Relaxed structures from a DFT study of these cases:
- a 2-atom Ti cluster on bare RuO2(110)
- a single Ti adatom on bare RuO2(110)
- a 3-atom Ti cluster on bare RuO2(110)

They can include metastable forms and reference structures, such as a clean host or a free molecule. Learned potentials proposed many of the starting structures, and made any amorphous part.

A slab (O72Ru36Ti, net moment 3.5 μB), relaxed in PBEsol with the first 36 atoms held:
109
Lattice="11.253 0 0 -4.1649 10.4539 0 0 0 27.3" pbc="T T F"
O 0 0 2
O 8.684 1.742 2
O 6.114 3.484 2
O 3.544 5.227 2
O 0.975 6.969 2
O -1.595 8.711 2
O 2.367 0.725 3.229
Ru 4.342 0.871 3.229
Ru 9.968 0.871 3.229
O 6.316 1.017 3.229
O -0.202 2.467 3.229
Ru 1.772 2.613 3.229
Ru 7.399 2.613 3.229
O 3.747 2.759 3.229
O 8.481 4.21 3.229
Ru -0.797 4.356 3.229
Ru 4.829 4.356 3.229
O 1.177 4.502 3.229
O 5.912 5.952 3.229
Ru 2.259 6.098 3.229
Ru 7.886 6.098 3.229
O -1.393 6.244 3.229
O 3.342 7.694 3.229
Ru -0.31 7.84 3.229
Ru 5.316 7.84 3.229
O 7.291 7.986 3.229
O 0.772 9.437 3.229
Ru -2.88 9.582 3.229
Ru 2.747 9.582 3.229
O 4.721 9.728 3.229
O 0 0 4.457
O 8.684 1.742 4.457
O 6.114 3.484 4.457
O 3.544 5.227 4.457
O 0.975 6.969 4.457
O -1.595 8.711 4.457
O 4.339 0.872 5.113
O 1.775 2.611 5.113
O -0.796 4.35 5.109
O 7.885 6.093 5.108
O 5.312 7.837 5.108
O 2.741 9.581 5.109
Ru 5.622 0 6.324
Ru 3.055 1.739 6.331
Ru 0.489 3.481 6.324
Ru 9.171 5.221 6.313
Ru 6.599 6.966 6.315
Ru 4.026 8.71 6.314
O 1.967 0.134 6.384
O 6.714 1.601 6.368
Ru 8.679 1.738 6.399
O -0.602 1.874 6.39
O 4.144 3.345 6.37
Ru 6.114 3.479 6.376
O 8.082 3.617 6.373
O 1.572 5.087 6.368
Ru 3.539 5.224 6.377
O 5.509 5.359 6.378
O -0.996 6.827 6.375
Ru 0.973 6.963 6.399
O 2.939 7.104 6.372
O 7.687 8.571 6.365
Ru -1.599 8.707 6.396
O 0.369 8.845 6.39
O 5.116 10.313 6.375
Ru 7.086 10.448 6.396
O 1.782 2.632 7.55
O -0.8 4.351 7.532
O 7.884 6.091 7.528
O 5.311 7.836 7.528
O 2.744 9.579 7.532
O 4.355 0.886 7.55
O 8.66 1.715 8.342
O 6.122 3.45 8.318
O 3.51 5.221 8.318
O 0.958 6.937 8.342
O -1.615 8.688 8.319
O 7.074 10.426 8.319
Ru 4.31 0.798 9.421
Ru 1.717 2.557 9.421
Ru -0.821 4.328 9.399
Ru 4.883 4.435 9.425
Ru 7.895 6.083 9.393
Ru 5.299 7.843 9.393
Ru 2.73 9.55 9.399
O -0.216 2.461 9.508
O 5.945 6.001 9.506
O 7.259 7.94 9.542
O 0.771 9.422 9.507
O 2.351 0.701 9.561
Ru 9.958 0.835 9.611
O 6.28 0.958 9.574
Ru 7.396 2.564 9.604
O 8.464 4.201 9.558
O 1.136 4.446 9.573
Ru 2.214 6.077 9.603
O -1.415 6.195 9.567
O 3.34 7.676 9.559
Ru -0.34 7.818 9.611
Ru -2.905 9.546 9.62
O 4.684 9.69 9.567
O 3.694 2.682 9.936
O 8.683 1.716 10.699
O 0.95 6.959 10.699
O -1.61 8.692 10.723
O 7.076 10.432 10.723
O 6.084 3.415 10.985
O 3.491 5.173 10.984
Ti 4.354 3.654 11.435

A slab (O72Ru36Ti, net moment 5.3 μB), relaxed in PBEsol with the first 36 atoms held:
109
Lattice="11.253 0 0 -4.1649 10.4539 0 0 0 27.3" pbc="T T F"
O 0 0 2
O 8.684 1.742 2
O 6.114 3.484 2
O 3.544 5.227 2
O 0.975 6.969 2
O -1.595 8.711 2
O 2.367 0.725 3.229
Ru 4.342 0.871 3.229
Ru 9.968 0.871 3.229
O 6.316 1.017 3.229
O -0.202 2.467 3.229
Ru 1.772 2.613 3.229
Ru 7.399 2.613 3.229
O 3.747 2.759 3.229
O 8.481 4.21 3.229
Ru -0.797 4.356 3.229
Ru 4.829 4.356 3.229
O 1.177 4.502 3.229
O 5.912 5.952 3.229
Ru 2.259 6.098 3.229
Ru 7.886 6.098 3.229
O -1.393 6.244 3.229
O 3.342 7.694 3.229
Ru -0.31 7.84 3.229
Ru 5.316 7.84 3.229
O 7.291 7.986 3.229
O 0.772 9.437 3.229
Ru -2.88 9.582 3.229
Ru 2.747 9.582 3.229
O 4.721 9.728 3.229
O 0 0 4.457
O 8.684 1.742 4.457
O 6.114 3.484 4.457
O 3.544 5.227 4.457
O 0.975 6.969 4.457
O -1.595 8.711 4.457
O 4.339 0.872 5.113
O 1.774 2.611 5.113
O -0.797 4.349 5.109
O 7.884 6.092 5.108
O 5.311 7.836 5.108
O 2.741 9.581 5.109
Ru 5.623 -0.001 6.323
Ru 3.055 1.738 6.33
Ru 0.489 3.481 6.323
Ru 9.17 5.22 6.313
Ru 6.6 6.967 6.314
Ru 4.026 8.709 6.313
O 1.966 0.133 6.381
O 6.713 1.601 6.365
Ru 8.678 1.737 6.4
O -0.603 1.873 6.387
O 4.143 3.344 6.369
Ru 6.112 3.478 6.378
O 8.081 3.615 6.37
O 1.573 5.086 6.365
Ru 3.539 5.223 6.378
O 5.51 5.359 6.375
O -0.996 6.827 6.373
Ru 0.972 6.963 6.4
O 2.938 7.103 6.37
O 7.687 8.571 6.362
Ru -1.599 8.707 6.397
O 0.368 8.844 6.387
O 5.116 10.312 6.372
Ru 7.086 10.448 6.397
O 4.354 0.884 7.547
O 1.78 2.63 7.547
O -0.799 4.352 7.53
O 7.884 6.092 7.526
O 5.312 7.836 7.526
O 2.744 9.579 7.53
O 8.662 1.714 8.342
O 6.123 3.451 8.318
O 3.51 5.222 8.318
O 0.957 6.939 8.342
O -1.616 8.689 8.32
O 7.075 10.426 8.32
Ru 4.309 0.799 9.418
Ru 1.718 2.556 9.418
Ru -0.82 4.328 9.398
Ru 4.884 4.437 9.423
Ru 7.895 6.084 9.392
Ru 5.3 7.843 9.392
Ru 2.73 9.551 9.399
O -0.214 2.463 9.503
O 5.946 6.003 9.499
O 7.26 7.941 9.54
O 0.773 9.424 9.504
O 2.351 0.7 9.56
Ru 9.958 0.839 9.611
O 6.281 0.959 9.566
Ru 7.396 2.566 9.599
O 8.467 4.202 9.551
O 1.136 4.447 9.566
Ru 2.217 6.078 9.599
O -1.414 6.195 9.566
O 3.34 7.678 9.551
Ru -0.336 7.818 9.611
Ru -2.905 9.545 9.621
O 4.684 9.69 9.565
O 3.696 2.683 9.937
O 8.682 1.718 10.696
O 0.953 6.959 10.696
O -1.61 8.69 10.717
O 7.074 10.432 10.717
O 6.088 3.421 10.982
O 3.495 5.179 10.982
Ti 4.357 3.659 11.431

A slab (O72Ru36Ti, net moment 5.3 μB), relaxed in PBEsol with the first 36 atoms held:
109
Lattice="11.253 0 0 -4.1649 10.4539 0 0 0 27.3" pbc="T T F"
O 0 0 2
O 8.684 1.742 2
O 6.114 3.484 2
O 3.544 5.227 2
O 0.975 6.969 2
O -1.595 8.711 2
O 2.367 0.725 3.229
Ru 4.342 0.871 3.229
Ru 9.968 0.871 3.229
O 6.316 1.017 3.229
O -0.202 2.467 3.229
Ru 1.772 2.613 3.229
Ru 7.399 2.613 3.229
O 3.747 2.759 3.229
O 8.481 4.21 3.229
Ru -0.797 4.356 3.229
Ru 4.829 4.356 3.229
O 1.177 4.502 3.229
O 5.912 5.952 3.229
Ru 2.259 6.098 3.229
Ru 7.886 6.098 3.229
O -1.393 6.244 3.229
O 3.342 7.694 3.229
Ru -0.31 7.84 3.229
Ru 5.316 7.84 3.229
O 7.291 7.986 3.229
O 0.772 9.437 3.229
Ru -2.88 9.582 3.229
Ru 2.747 9.582 3.229
O 4.721 9.728 3.229
O 0 0 4.457
O 8.684 1.742 4.457
O 6.114 3.484 4.457
O 3.544 5.227 4.457
O 0.975 6.969 4.457
O -1.595 8.711 4.457
O 4.34 0.873 5.113
O 1.775 2.612 5.113
O -0.791 4.357 5.109
O 7.891 6.101 5.108
O 5.318 7.846 5.108
O 2.745 9.588 5.109
Ru 5.625 0.003 6.324
Ru 3.059 1.745 6.33
Ru 0.492 3.484 6.324
Ru -2.077 5.229 6.313
Ru 6.602 6.971 6.313
Ru 4.032 8.717 6.313
Ru 0.001 0.005 6.379
O 1.97 0.139 6.371
O 6.716 1.611 6.388
Ru 8.688 1.746 6.401
O -0.599 1.883 6.367
O 4.147 3.35 6.381
Ru 6.116 3.489 6.397
O 8.086 3.625 6.373
O 1.581 5.093 6.388
Ru 3.548 5.231 6.398
O 5.515 5.367 6.362
O -0.989 6.834 6.371
Ru 0.977 6.975 6.401
O 2.945 7.111 6.373
O 7.692 8.578 6.376
Ru -1.59 8.714 6.379
O 0.376 8.851 6.366
O 5.12 10.322 6.371
O 4.332 0.854 7.548
O 1.761 2.598 7.548
O -0.796 4.358 7.53
O 7.89 6.101 7.526
O 5.317 7.845 7.526
O 2.748 9.585 7.53
O -0.009 0.033 8.318
O 8.705 1.77 8.342
O 6.127 3.511 8.32
O 3.565 5.248 8.32
O 0.993 6.999 8.342
O -1.56 8.715 8.318
Ru 4.4 0.925 9.42
Ru 1.801 2.688 9.42
Ru -0.782 4.389 9.399
Ru 7.901 6.094 9.392
Ru 5.307 7.853 9.392
Ru -2.935 9.501 9.424
Ru 2.772 9.609 9.399
O 6.332 1.021 9.504
O 1.175 4.518 9.504
O 5.941 5.996 9.539
O 7.255 7.933 9.503
Ru 9.971 0.919 9.6
O -0.169 2.527 9.567
Ru 7.41 2.645 9.612
O 3.76 2.779 9.562
O 8.517 4.248 9.567
Ru 4.853 4.39 9.621
Ru 2.285 6.12 9.612
O -1.392 6.263 9.552
O 3.365 7.742 9.567
Ru -0.267 7.86 9.6
O 0.815 9.489 9.568
O 4.739 9.736 9.552
O 2.416 0.796 9.906
O 8.685 1.767 10.698
O 6.127 3.504 10.718
O 3.558 5.246 10.717
O 0.997 6.979 10.698
O 0.031 0.068 10.98
O -1.542 8.765 10.981
Ti -2.4 10.29 11.421

A slab (O72Ru36Ti, net moment 7.6 μB), relaxed in r2SCAN+rVV10 with the first 36 atoms held:
109
Lattice="11.253 0 0 -4.1649 10.4539 0 0 0 27.3" pbc="T T F"
O 0 0 2
O 8.684 1.742 2
O 6.114 3.484 2
O 3.544 5.227 2
O 0.975 6.969 2
O -1.595 8.711 2
O 2.367 0.725 3.229
Ru 4.342 0.871 3.229
Ru 9.968 0.871 3.229
O 6.316 1.017 3.229
O -0.202 2.467 3.229
Ru 1.772 2.613 3.229
Ru 7.399 2.613 3.229
O 3.747 2.759 3.229
O 8.481 4.21 3.229
Ru -0.797 4.356 3.229
Ru 4.829 4.356 3.229
O 1.177 4.502 3.229
O 5.912 5.952 3.229
Ru 2.259 6.098 3.229
Ru 7.886 6.098 3.229
O -1.393 6.244 3.229
O 3.342 7.694 3.229
Ru -0.31 7.84 3.229
Ru 5.316 7.84 3.229
O 7.291 7.986 3.229
O 0.772 9.437 3.229
Ru -2.88 9.582 3.229
Ru 2.747 9.582 3.229
O 4.721 9.728 3.229
O 0 0 4.457
O 8.684 1.742 4.457
O 6.114 3.484 4.457
O 3.544 5.227 4.457
O 0.975 6.969 4.457
O -1.595 8.711 4.457
O 4.338 0.871 5.107
O 1.774 2.61 5.107
O -0.799 4.343 5.103
O 7.882 6.085 5.1
O 5.306 7.831 5.1
O 2.736 9.576 5.103
Ru 5.624 0.001 6.338
Ru 3.054 1.737 6.34
Ru 0.49 3.482 6.338
Ru 9.17 5.218 6.325
Ru 6.596 6.962 6.324
Ru 4.024 8.707 6.325
O 1.971 0.14 6.387
O 6.71 1.59 6.376
Ru 8.678 1.736 6.418
O -0.594 1.881 6.399
O 4.137 3.335 6.38
Ru 6.11 3.476 6.402
O 8.087 3.621 6.384
O 1.564 5.079 6.376
Ru 3.538 5.22 6.402
O 5.513 5.363 6.393
O -1.004 6.816 6.375
Ru 0.971 6.962 6.418
O 2.941 7.111 6.384
O 7.678 8.557 6.36
Ru -1.602 8.704 6.411
O 0.373 8.855 6.399
O 5.109 10.301 6.375
Ru 7.084 10.445 6.411
O 4.354 0.886 7.585
O 1.782 2.63 7.585
O -0.799 4.352 7.571
O 7.884 6.091 7.558
O 5.31 7.836 7.558
O 2.744 9.579 7.571
O 6.116 3.439 8.339
O 3.501 5.212 8.339
O -1.631 8.678 8.337
O 7.071 10.408 8.337
O 8.665 1.704 8.366
O 0.946 6.938 8.366
Ru 4.308 0.8 9.444
Ru 1.719 2.555 9.444
Ru -0.818 4.33 9.427
Ru 7.89 6.077 9.409
Ru 5.296 7.837 9.409
Ru 2.73 9.553 9.428
Ru 4.875 4.423 9.457
O 5.935 5.986 9.542
O 2.346 0.694 9.589
O 6.293 0.969 9.633
O -0.206 2.451 9.569
Ru 7.408 2.562 9.624
O 8.464 4.186 9.603
O 1.141 4.462 9.633
Ru 2.209 6.088 9.624
O -1.42 6.196 9.649
O 3.326 7.67 9.603
O 7.256 7.936 9.611
O 0.758 9.427 9.569
O 4.687 9.685 9.649
Ru 9.969 0.824 9.676
Ru -0.354 7.823 9.676
Ru -2.906 9.544 9.668
O 3.686 2.67 10.022
O 8.728 1.695 10.775
O 0.915 6.993 10.775
O -1.63 8.703 10.814
O 7.093 10.418 10.814
O 6.108 3.448 11.036
O 3.512 5.208 11.036
Ti 4.38 3.694 11.474

A slab (O72Ru36Ti, net moment 6.8 μB), relaxed in RPBE with the first 36 atoms held:
109
Lattice="11.253 0 0 -4.1649 10.4539 0 0 0 27.3" pbc="T T F"
O 0 0 2
O 8.684 1.742 2
O 6.114 3.484 2
O 3.544 5.227 2
O 0.975 6.969 2
O -1.595 8.711 2
O 2.367 0.725 3.229
Ru 4.342 0.871 3.229
Ru 9.968 0.871 3.229
O 6.316 1.017 3.229
O -0.202 2.467 3.229
Ru 1.772 2.613 3.229
Ru 7.399 2.613 3.229
O 3.747 2.759 3.229
O 8.481 4.21 3.229
Ru -0.797 4.356 3.229
Ru 4.829 4.356 3.229
O 1.177 4.502 3.229
O 5.912 5.952 3.229
Ru 2.259 6.098 3.229
Ru 7.886 6.098 3.229
O -1.393 6.244 3.229
O 3.342 7.694 3.229
Ru -0.31 7.84 3.229
Ru 5.316 7.84 3.229
O 7.291 7.986 3.229
O 0.772 9.437 3.229
Ru -2.88 9.582 3.229
Ru 2.747 9.582 3.229
O 4.721 9.728 3.229
O 0 0 4.457
O 8.684 1.742 4.457
O 6.114 3.484 4.457
O 3.544 5.227 4.457
O 0.975 6.969 4.457
O -1.595 8.711 4.457
O 4.338 0.879 5.16
O 1.781 2.614 5.16
O -0.796 4.35 5.153
O 7.883 6.091 5.153
O 5.31 7.835 5.153
O 2.741 9.582 5.153
Ru 5.62 0.01 6.411
O 1.97 0.138 6.448
O 6.718 1.598 6.431
Ru 3.059 1.745 6.429
O 4.144 3.346 6.435
Ru 0.499 3.482 6.411
Ru 6.119 3.481 6.438
O 8.088 3.619 6.438
O 1.568 5.09 6.431
Ru 3.539 5.23 6.438
Ru 9.171 5.221 6.401
O 5.514 5.365 6.44
O -0.998 6.825 6.439
Ru 6.6 6.967 6.407
O 2.939 7.111 6.438
O 7.684 8.566 6.429
Ru 4.026 8.709 6.401
O 5.115 10.31 6.44
Ru 8.685 1.739 6.471
O -0.594 1.879 6.452
Ru 0.971 6.969 6.471
Ru -1.599 8.707 6.461
O 0.371 8.855 6.452
Ru 7.086 10.449 6.461
O 4.354 0.891 7.693
O 1.786 2.632 7.693
O -0.781 4.352 7.661
O 7.882 6.083 7.675
O 5.304 7.831 7.675
O 2.737 9.596 7.661
O 6.118 3.454 8.404
O 3.515 5.219 8.404
O -1.623 8.67 8.419
O 7.06 10.412 8.419
O 8.686 1.733 8.462
O 0.965 6.968 8.462
Ru 4.848 4.383 9.531
O 2.33 0.67 9.592
Ru 4.226 0.944 9.636
Ru 1.883 2.532 9.636
Ru -0.747 4.331 9.557
Ru 7.897 6.069 9.572
Ru 5.286 7.84 9.572
Ru 2.705 9.62 9.557
O -0.124 2.474 9.718
O 8.51 4.203 9.717
O -1.391 6.199 9.747
O 3.325 7.718 9.717
O 7.251 7.928 9.735
O 0.749 9.512 9.718
O 4.679 9.713 9.747
Ru 10.003 0.86 9.778
O 6.25 1.04 9.764
Ru 7.419 2.582 9.765
O 1.223 4.448 9.765
Ru 2.223 6.105 9.765
Ru -0.334 7.868 9.778
Ru -2.915 9.53 9.761
O 5.925 5.972 9.859
O 8.714 1.738 10.883
O 0.96 6.996 10.883
O -1.631 8.696 10.915
O 7.088 10.414 10.915
O 6.083 3.438 11.138
O 3.513 5.181 11.137
O 3.333 2.15 11.218
Ti 4.332 3.622 11.659

A slab (O72Ru36Ti2, net moment 2.6 μB), relaxed in PBEsol with the first 36 atoms held:
110
Lattice="11.253 0 0 -4.1649 10.4539 0 0 0 27.3" pbc="T T F"
O 0 0 2
O 8.684 1.742 2
O 6.114 3.484 2
O 3.544 5.227 2
O 0.975 6.969 2
O -1.595 8.711 2
O 2.367 0.725 3.229
Ru 4.342 0.871 3.229
Ru 9.968 0.871 3.229
O 6.316 1.017 3.229
O -0.202 2.467 3.229
Ru 1.772 2.613 3.229
Ru 7.399 2.613 3.229
O 3.747 2.759 3.229
O 8.481 4.21 3.229
Ru -0.797 4.356 3.229
Ru 4.829 4.356 3.229
O 1.177 4.502 3.229
O 5.912 5.952 3.229
Ru 2.259 6.098 3.229
Ru 7.886 6.098 3.229
O -1.393 6.244 3.229
O 3.342 7.694 3.229
Ru -0.31 7.84 3.229
Ru 5.316 7.84 3.229
O 7.291 7.986 3.229
O 0.772 9.437 3.229
Ru -2.88 9.582 3.229
Ru 2.747 9.582 3.229
O 4.721 9.728 3.229
O 0 0 4.457
O 8.684 1.742 4.457
O 6.114 3.484 4.457
O 3.544 5.227 4.457
O 0.975 6.969 4.457
O -1.595 8.711 4.457
O 4.342 0.865 5.113
O 1.779 2.609 5.11
O -0.796 4.359 5.108
O 7.88 6.1 5.108
O 5.314 7.843 5.112
O 2.743 9.581 5.113
Ru 3.057 1.736 6.327
Ru 0.498 3.491 6.318
Ru 9.167 5.228 6.319
Ru 6.6 6.973 6.318
Ru 4.03 8.713 6.329
Ru 1.462 10.451 6.327
Ru 0.001 0.001 6.381
O 1.968 0.138 6.382
O 6.712 1.602 6.37
Ru 8.679 1.746 6.382
O -0.604 1.882 6.379
O 4.142 3.347 6.379
Ru 6.108 3.488 6.402
O 8.083 3.624 6.38
O 1.585 5.094 6.375
Ru 3.553 5.227 6.371
O 5.517 5.366 6.366
O -0.998 6.832 6.385
Ru 0.976 6.969 6.404
O 2.943 7.105 6.38
O 7.689 8.573 6.377
Ru -1.597 8.713 6.403
O 0.371 8.851 6.387
O 5.118 10.319 6.376
O 1.767 2.615 7.535
O -0.783 4.347 7.498
O 7.857 6.091 7.544
O 5.305 7.84 7.55
O 4.351 0.869 7.55
O 2.748 9.57 7.557
O 8.641 1.743 8.308
O 6.102 3.478 8.326
O 3.595 5.23 8.303
O 0.927 6.995 8.332
O -4.156 10.438 8.305
O -1.613 8.742 8.369
O 1.149 4.493 9.322
Ru 4.384 0.845 9.427
Ru 1.826 2.579 9.433
Ru -0.921 4.415 9.413
Ru 7.795 6.17 9.418
Ru 5.323 7.832 9.425
Ru 2.738 9.565 9.435
Ru 9.916 0.802 9.454
O -0.218 2.476 9.531
Ru 2.355 6.092 9.458
O -1.505 6.27 9.523
O 2.436 0.741 9.587
O 6.344 0.983 9.608
Ru 7.389 2.638 9.604
O 3.753 2.707 9.571
Ru 4.8 4.33 9.617
O 8.431 4.295 9.627
O 3.369 7.701 9.613
Ru -0.357 7.834 9.603
O 7.255 8.053 9.639
O 0.794 9.41 9.621
Ru -2.862 9.633 9.625
O 4.681 9.677 9.575
O 5.849 5.966 9.685
O 6.084 3.49 10.693
O -1.597 8.733 10.705
O 0.08 0.3 10.92
O 8.859 1.914 10.884
O 0.804 6.691 10.87
Ti 0.844 4.861 11.13
Ti -0.588 1.994 11.382
O 0.336 3.387 12.19

A slab (O72Ru36Ti2, net moment 3.3 μB), relaxed in PBEsol with the first 36 atoms held:
110
Lattice="11.253 0 0 -4.1649 10.4539 0 0 0 27.3" pbc="T T F"
O 0 0 2
O 8.684 1.742 2
O 6.114 3.484 2
O 3.544 5.227 2
O 0.975 6.969 2
O -1.595 8.711 2
O 2.367 0.725 3.229
Ru 4.342 0.871 3.229
Ru 9.968 0.871 3.229
O 6.316 1.017 3.229
O -0.202 2.467 3.229
Ru 1.772 2.613 3.229
Ru 7.399 2.613 3.229
O 3.747 2.759 3.229
O 8.481 4.21 3.229
Ru -0.797 4.356 3.229
Ru 4.829 4.356 3.229
O 1.177 4.502 3.229
O 5.912 5.952 3.229
Ru 2.259 6.098 3.229
Ru 7.886 6.098 3.229
O -1.393 6.244 3.229
O 3.342 7.694 3.229
Ru -0.31 7.84 3.229
Ru 5.316 7.84 3.229
O 7.291 7.986 3.229
O 0.772 9.437 3.229
Ru -2.88 9.582 3.229
Ru 2.747 9.582 3.229
O 4.721 9.728 3.229
O 0 0 4.457
O 8.684 1.742 4.457
O 6.114 3.484 4.457
O 3.544 5.227 4.457
O 0.975 6.969 4.457
O -1.595 8.711 4.457
O 4.343 0.866 5.112
O 1.778 2.609 5.109
O -0.795 4.359 5.107
O 7.881 6.101 5.106
O 5.315 7.844 5.11
O 2.744 9.582 5.112
Ru 3.057 1.737 6.325
Ru 0.498 3.491 6.317
Ru 9.167 5.228 6.316
Ru 6.6 6.973 6.315
Ru 4.03 8.713 6.325
Ru 1.462 10.452 6.324
Ru 0.002 0.001 6.385
O 1.968 0.138 6.377
O 6.712 1.603 6.367
Ru 8.68 1.746 6.386
O -0.603 1.883 6.375
O 4.142 3.348 6.373
Ru 6.109 3.489 6.406
O 8.084 3.623 6.377
O 1.585 5.094 6.372
Ru 3.553 5.228 6.374
O 5.517 5.367 6.36
O -0.997 6.832 6.382
Ru 0.977 6.969 6.407
O 2.944 7.106 6.377
O 7.69 8.574 6.372
Ru -1.596 8.713 6.407
O 0.37 8.851 6.381
O 5.118 10.319 6.374
O 4.351 0.869 7.546
O 1.768 2.616 7.533
O -0.783 4.348 7.496
O 7.857 6.091 7.539
O 5.306 7.84 7.545
O 2.747 9.571 7.552
O 8.64 1.745 8.31
O 6.097 3.481 8.326
O 3.596 5.232 8.302
O 0.927 6.995 8.333
O -4.154 10.438 8.305
O -1.612 8.74 8.37
O 1.148 4.492 9.32
Ru 4.38 0.848 9.422
Ru 1.825 2.579 9.43
Ru -0.922 4.414 9.412
Ru 7.798 6.168 9.412
Ru 5.32 7.833 9.421
Ru 2.739 9.563 9.431
Ru 9.915 0.798 9.453
O -0.22 2.473 9.526
Ru 2.355 6.089 9.455
O -1.505 6.27 9.515
O 2.434 0.737 9.575
O 6.34 0.981 9.596
Ru 7.385 2.636 9.602
O 3.751 2.708 9.565
Ru 4.801 4.331 9.618
O 8.43 4.294 9.622
O 3.366 7.7 9.598
Ru -0.355 7.836 9.602
O 7.254 8.051 9.626
O 0.794 9.414 9.608
Ru -2.861 9.63 9.623
O 4.679 9.677 9.563
O 5.853 5.969 9.676
O 6.084 3.492 10.692
O -1.595 8.733 10.706
O 0.079 0.3 10.918
O 8.859 1.911 10.881
O 0.809 6.694 10.868
Ti 0.839 4.863 11.125
Ti -0.587 1.994 11.377
O 0.352 3.378 12.182

A slab (O72Ru36Ti2, net moment 9.4 μB), relaxed in r2SCAN+rVV10 with the first 36 atoms held:
110
Lattice="11.253 0 0 -4.1649 10.4539 0 0 0 27.3" pbc="T T F"
O 0 0 2
O 8.684 1.742 2
O 6.114 3.484 2
O 3.544 5.227 2
O 0.975 6.969 2
O -1.595 8.711 2
O 2.367 0.725 3.229
Ru 4.342 0.871 3.229
Ru 9.968 0.871 3.229
O 6.316 1.017 3.229
O -0.202 2.467 3.229
Ru 1.772 2.613 3.229
Ru 7.399 2.613 3.229
O 3.747 2.759 3.229
O 8.481 4.21 3.229
Ru -0.797 4.356 3.229
Ru 4.829 4.356 3.229
O 1.177 4.502 3.229
O 5.912 5.952 3.229
Ru 2.259 6.098 3.229
Ru 7.886 6.098 3.229
O -1.393 6.244 3.229
O 3.342 7.694 3.229
Ru -0.31 7.84 3.229
Ru 5.316 7.84 3.229
O 7.291 7.986 3.229
O 0.772 9.437 3.229
Ru -2.88 9.582 3.229
Ru 2.747 9.582 3.229
O 4.721 9.728 3.229
O 0 0 4.457
O 8.684 1.742 4.457
O 6.114 3.484 4.457
O 3.544 5.227 4.457
O 0.975 6.969 4.457
O -1.595 8.711 4.457
O 4.343 0.871 5.11
O 1.776 2.612 5.106
O -0.796 4.36 5.106
O 7.888 6.098 5.103
O 5.316 7.843 5.102
O 2.741 9.584 5.105
Ru 5.625 -0.001 6.339
Ru 3.053 1.738 6.342
Ru 0.497 3.496 6.338
Ru -2.078 5.23 6.335
Ru 6.6 6.968 6.324
Ru 4.03 8.715 6.336
Ru 0.001 0 6.396
O 1.974 0.143 6.383
O 6.709 1.593 6.38
Ru 8.682 1.746 6.397
O -0.597 1.891 6.389
O 4.139 3.337 6.386
Ru 6.112 3.487 6.425
O 8.093 3.634 6.381
O 1.58 5.088 6.382
Ru 3.553 5.227 6.382
O 5.524 5.37 6.37
O -1.002 6.827 6.401
Ru 0.983 6.97 6.425
O 2.952 7.115 6.371
O 7.685 8.562 6.387
Ru -1.596 8.713 6.419
O 0.374 8.863 6.396
O 5.112 10.313 6.378
O -0.781 4.35 7.542
O 4.351 0.873 7.587
O 1.757 2.613 7.568
O 7.854 6.086 7.576
O 5.307 7.838 7.575
O 2.743 9.566 7.59
O 8.665 1.752 8.327
O 6.128 3.475 8.349
O 3.595 5.252 8.307
O 0.958 7.001 8.34
O -4.159 10.449 8.316
O -1.609 8.742 8.401
Ru 1.826 2.573 9.448
O 1.159 4.508 9.365
Ru 7.811 6.171 9.436
Ru 5.33 7.849 9.43
Ru 9.922 0.81 9.468
Ru 4.38 0.85 9.453
Ru -0.917 4.416 9.453
Ru 2.388 6.095 9.518
O -1.497 6.289 9.525
Ru 2.739 9.579 9.452
O 2.439 0.729 9.615
O -0.217 2.47 9.621
O 3.742 2.733 9.613
Ru 7.358 2.661 9.632
Ru -0.342 7.837 9.64
O 4.694 9.7 9.596
O 6.348 1.007 9.657
O 8.427 4.296 9.68
Ru 4.765 4.377 9.696
O 5.853 5.988 9.743
O 3.38 7.707 9.719
O 7.261 8.052 9.691
O 0.793 9.418 9.673
Ru -2.858 9.629 9.67
O 6.034 3.504 10.793
O -1.595 8.723 10.767
O 0.846 6.691 10.919
O 0.065 0.28 10.992
O 8.85 1.892 10.952
Ti 0.832 4.859 11.162
Ti -0.629 1.946 11.456
O 0.261 3.394 12.212
